Relaxed crystal structures

HfGeH (Cmcm), relaxed in r2SCAN:
{"group": "Cmcm", "cell": {"a": 3.583, "b": 12.427, "c": 3.609}, "sites": [["Hf", "4c", 0, 0.1514, 0.25], ["Ge", "4c", 0, 0.4239, 0.25], ["H", "4c", 0, 0.7498, 0.25]]}

HfAlGe (Cmcm), relaxed in r2SCAN:
{"group": "Cmcm", "cell": {"a": 3.838, "b": 14.422, "c": 3.834}, "sites": [["Hf", "4c", 0, 0.093, 0.25], ["Ge", "4c", 0, 0.4274, 0.25], ["Al", "4c", 0, 0.7512, 0.25]]}

TaGeB (Cmcm), relaxed in r2SCAN:
{"group": "Cmcm", "cell": {"a": 3.322, "b": 13.982, "c": 3.212}, "sites": [["Ta", "4c", 0, 0.4059, 0.25], ["Ge", "4c", 0, 0.1969, 0.25], ["B", "4c", 0, 0.0296, 0.25]]}

MoBeGe (Cmcm), relaxed in r2SCAN:
{"group": "Cmcm", "cell": {"a": 3.299, "b": 13.561, "c": 3.364}, "sites": [["Mo", "4c", 0, 0.4005, 0.25], ["Ge", "4c", 0, 0.1999, 0.25], ["Be", "4c", 0, 0.0376, 0.25]]}
